Relaxed crystal structures

Cu3PSe4 (Pmn21), relaxed in r2SCAN:
{"group": "Pmn2_1", "cell": {"a": 7.675, "b": 6.667, "c": 6.377}, "sites": [["Cu", "4b", 0.2465, 0.3242, 0], ["Cu", "2a", 0, 0.1538, 0.4897], ["P", "2a", 0, 0.8274, -0.0092], ["Se", "2a", 0, 0.8214, 0.3473], ["Se", "2a", 0, 0.1453, 0.8666], ["Se", "4b", 0.2573, 0.3362, 0.3729]]}

RuP4 (P21/c), relaxed in r2SCAN:
{"group": "P2_1/c", "cell": {"a": 4.703, "b": 4.691, "c": 7.122, "beta": 99.5}, "sites": [["Ru", "2a", 0, 0, 0], ["P", "4e", 0.2151, 0.3089, 0.2485], ["P", "4e", 0.3798, 0.6493, 0.0888]]}

Zn4P2Se (P42/nmc), relaxed in r2SCAN:
{"group": "P4_2/nmc", "origin": 1, "cell": {"a": 4.009, "c": 16.946}, "sites": [["Se", "2a", 0, 0, 0], ["P", "4c", 0, 0, 0.3357], ["Zn", "4d", 0, 0.5, 0.0835], ["Zn", "4d", 0, 0.5, 0.2648]]}

Cd4P2Se (P42/nmc), relaxed in r2SCAN:
{"group": "P4_2/nmc", "origin": 1, "cell": {"a": 4.407, "c": 18.207}, "sites": [["Se", "2a", 0, 0, 0], ["P", "4c", 0, 0, 0.337], ["Cd", "4d", 0, 0.5, 0.0824], ["Cd", "4d", 0, 0.5, 0.2689]]}

LaPSe (P21/m), relaxed in r2SCAN:
{"group": "P2_1/m", "cell": {"a": 5.86, "b": 5.771, "c": 8.938, "beta": 91.03}, "sites": [["La", "2e", 0.9895, 0.25, 0.2891], ["La", "2e", 0.4906, 0.75, 0.2628], ["P", "4f", 0.1841, 0.0533, 0.0066], ["Se", "2e", 0.4957, 0.25, 0.3709], ["Se", "2e", 0.9957, 0.75, 0.3668]]}

LiPSe2 (Cc), relaxed in r2SCAN:
{"group": "Cc", "cell": {"a": 12.275, "b": 5.596, "c": 5.515, "beta": 112.16}, "sites": [["Li", "4a", 0.236, 0.274, 0.664], ["P", "4a", 0.0263, 0.2068, 0.0059], ["Se", "4a", 0.9827, 0.1954, 0.3842], ["Se", "4a", 0.2209, 0.233, 0.1461]]}

LiPSe2 (Pm), relaxed in r2SCAN:
{"group": "Pm", "cell": {"a": 3.991, "b": 3.658, "c": 5.725, "beta": 84.43}, "sites": [["P", "1a", 0.11, 0, 0.05], ["Se", "1b", 0.4978, 0.5, 0.9618], ["Se", "1a", 0.0288, 0, 0.4381], ["Li", "1b", 0.5312, 0.5, 0.4775]]}

NaPSe2 (Pm), relaxed in r2SCANh:
{"group": "Pm", "cell": {"a": 4.568, "b": 3.625, "c": 6.069, "beta": 81.5}, "sites": [["P", "1a", 0.11, 0, 0.05], ["Se", "1b", 0.4575, 0.5, 0.9623], ["Se", "1a", 0.0207, 0, 0.4151], ["Na", "1b", 0.5128, 0.5, 0.4597]]}

LiPSe2 (Pc), relaxed in r2SCAN:
{"group": "Pc", "cell": {"a": 5.724, "b": 5.53, "c": 10.913, "beta": 85.79}, "sites": [["P", "2a", 0.053, 1.0242, 0.99], ["P", "2a", 0.0373, 0.4248, 0.2476], ["Se", "2a", 0.966, 0.0109, 0.2044], ["Se", "2a", 0.9597, 0.3906, 0.462], ["Se", "2a", 0.4408, 0.0245, 0.9674], ["Se", "2a", 0.4239, 0.4738, 0.221], ["Li", "2a", 0.4712, 0.9786, 0.219], ["Li", "2a", 0.466, 0.4738, 0.4714]]}

Be4P2Se (I-4m2), relaxed in r2SCANh:
{"group": "I-4m2", "cell": {"a": 3.583, "c": 15.504}, "sites": [["Se", "2a", 0, 0, 0], ["P", "4e", 0, 0, 0.3325], ["Be", "4f", 0, 0.5, 0.0831], ["Be", "2c", 0, 0.5, 0.25], ["Be", "2d", 0, 0.5, 0.75]]}

Zn4P2Se (R-3m), relaxed in r2SCANh:
{"group": "R-3m", "cell": {"a": 3.99, "c": 31.137}, "sites": [["Se", "3a", 0, 0, 0], ["P", "6c", 0, 0, 0.2176], ["Zn", "6c", 0, 0, 0.2897], ["Zn", "6c", 0, 0, 0.1258]]}

Zn4P2Se (I-4m2), relaxed in r2SCAN:
{"group": "I-4m2", "cell": {"a": 3.969, "c": 17.174}, "sites": [["Se", "2a", 0, 0, 0], ["P", "4e", 0, 0, 0.3338], ["Zn", "4f", 0, 0.5, 0.083], ["Zn", "2c", 0, 0.5, 0.25], ["Zn", "2d", 0, 0.5, 0.75]]}
